Relaxed structures: P21/m ZrSe3(001) on Pnma GeS(001)

2 cells of ZrSe3(001) on 1 of GeS(001), with [010] along [010]; the film is strained by −2.9% and −4.2% in the plane and +2.6% along its normal. The learned potential PET-MAD placed the film on the substrate, for up to three pairs of terminations. DFT then relaxed up to 6 Å on each side of the interface, with the rest of the substrate held and the rest of the film rigid, and the same atoms of each slab alone.

The interface (20 Ge, 20 S, 36 Se and 12 Zr atoms), relaxed in r2SCAN+rVV10:
88
Lattice="3.6021 0 0 0 10.5188 0 0 0 64" pbc="T T F"
Ge 2.708 0.469 6.646
S 0.908 1.477 7.916
S 2.705 8.924 7.929
Ge 0.899 3.919 8.404
Ge 0.903 9.251 9.525
S 2.7 3.632 9.982
S 0.902 6.888 10.107
Ge 2.708 1.262 10.712
Ge 2.705 6.58 11.7
S 0.909 1.608 12.299
S 2.702 8.924 12.407
Ge 0.9 3.96 12.956
Ge 0.9 9.219 14.002
S 2.702 3.664 14.551
S 0.9 6.854 14.612
Ge 2.702 1.299 15.161
Ge 2.702 6.559 16.207
S 0.9 1.595 16.756
S 2.702 8.924 16.817
Ge 0.9 3.96 17.365
Ge 0.9 9.219 18.412
S 2.702 3.664 18.96
S 0.9 6.854 19.021
Ge 2.702 1.299 19.57
Ge 2.702 6.559 20.616
S 0.9 1.595 21.165
S 2.702 8.924 21.226
Ge 0.9 3.96 21.775
Ge 0.9 9.219 22.821
S 2.703 3.662 23.369
S 0.904 6.864 23.446
Ge 2.704 1.318 24.079
Ge 2.705 6.521 25.026
S 0.903 1.623 25.683
S 2.71 8.941 25.677
Ge 0.905 3.987 26.233
Ge 0.909 9.182 27.267
S 0.909 6.729 27.584
S 2.707 3.682 27.851
Ge 2.711 5.843 28.936
Se 0.931 2.101 31.528
Se 0.925 4.466 31.511
Se 0.927 9.732 31.483
Se 0.93 7.366 31.588
Zr 2.73 3.296 33.198
Zr 2.73 8.579 33.21
Se 2.73 0.678 34.205
Se 2.73 5.936 34.206
Se 0.929 3.307 35.239
Se 0.929 8.567 35.246
Zr 0.929 0.677 36.241
Zr 0.929 5.937 36.241
Se 2.722 1.839 37.936
Se 2.739 4.761 37.909
Se 2.722 7.099 37.936
Se 2.739 10.02 37.909
Se 0.931 3.337 41.221
Se 0.931 8.596 41.221
Se 0.927 0.417 41.252
Se 0.927 5.677 41.252
Zr 2.73 4.499 42.919
Zr 2.73 9.759 42.919
Se 2.73 1.871 43.914
Se 2.73 7.13 43.914
Se 0.929 4.503 44.958
Se 0.929 9.762 44.958
Zr 0.929 1.875 45.953
Zr 0.929 7.135 45.953
Se 2.739 0.699 47.622
Se 2.722 3.037 47.649
Se 2.739 5.958 47.622
Se 2.722 8.296 47.649
Se 0.931 4.535 50.934
Se 0.931 9.794 50.934
Se 0.927 1.615 50.965
Se 0.927 6.875 50.965
Zr 2.73 0.438 52.631
Zr 2.73 5.697 52.631
Se 2.732 3.069 53.634
Se 2.732 8.329 53.634
Se 0.931 0.439 54.658
Se 0.931 5.698 54.658
Zr 0.928 3.07 55.67
Zr 0.928 8.329 55.67
Se 2.737 1.889 57.34
Se 2.737 7.148 57.34
Se 2.718 4.242 57.35
Se 2.718 9.502 57.35

The strained slab of P21/m ZrSe3(001) alone (36 Se and 12 Zr atoms), relaxed in r2SCAN+rVV10:
48
Lattice="3.6021 0 0 0 10.5188 0 0 0 40.32" pbc="T T F"
Se 0.941 2.132 7.245
Se 0.941 7.392 7.245
Se 0.936 4.497 7.266
Se 0.936 9.757 7.266
Zr 2.739 3.307 8.931
Zr 2.739 8.566 8.931
Se 2.739 0.678 9.934
Se 2.739 5.937 9.934
Se 0.938 3.307 10.968
Se 0.938 8.566 10.968
Zr 0.938 0.678 11.968
Zr 0.938 5.937 11.968
Se 2.748 4.761 13.637
Se 2.748 10.02 13.637
Se 2.731 1.84 13.663
Se 2.731 7.099 13.663
Se 0.941 3.337 16.949
Se 0.941 8.597 16.949
Se 0.936 0.418 16.98
Se 0.936 5.677 16.98
Zr 2.739 4.5 18.646
Zr 2.739 9.759 18.646
Se 2.739 1.871 19.642
Se 2.739 7.13 19.642
Se 0.938 4.503 20.686
Se 0.938 9.762 20.686
Zr 0.938 1.875 21.681
Zr 0.938 7.135 21.681
Se 2.748 0.699 23.35
Se 2.731 3.037 23.376
Se 2.748 5.959 23.35
Se 2.731 8.297 23.376
Se 0.936 1.615 26.692
Se 0.941 4.535 26.662
Se 0.936 6.875 26.692
Se 0.941 9.794 26.662
Zr 2.739 0.438 28.359
Zr 2.739 5.697 28.359
Se 2.741 3.07 29.362
Se 2.741 8.329 29.362
Se 0.94 0.439 30.386
Se 0.94 5.698 30.386
Zr 0.938 3.07 31.398
Zr 0.938 8.33 31.398
Se 2.746 1.889 33.068
Se 2.727 4.243 33.078
Se 2.746 7.149 33.068
Se 2.727 9.502 33.078
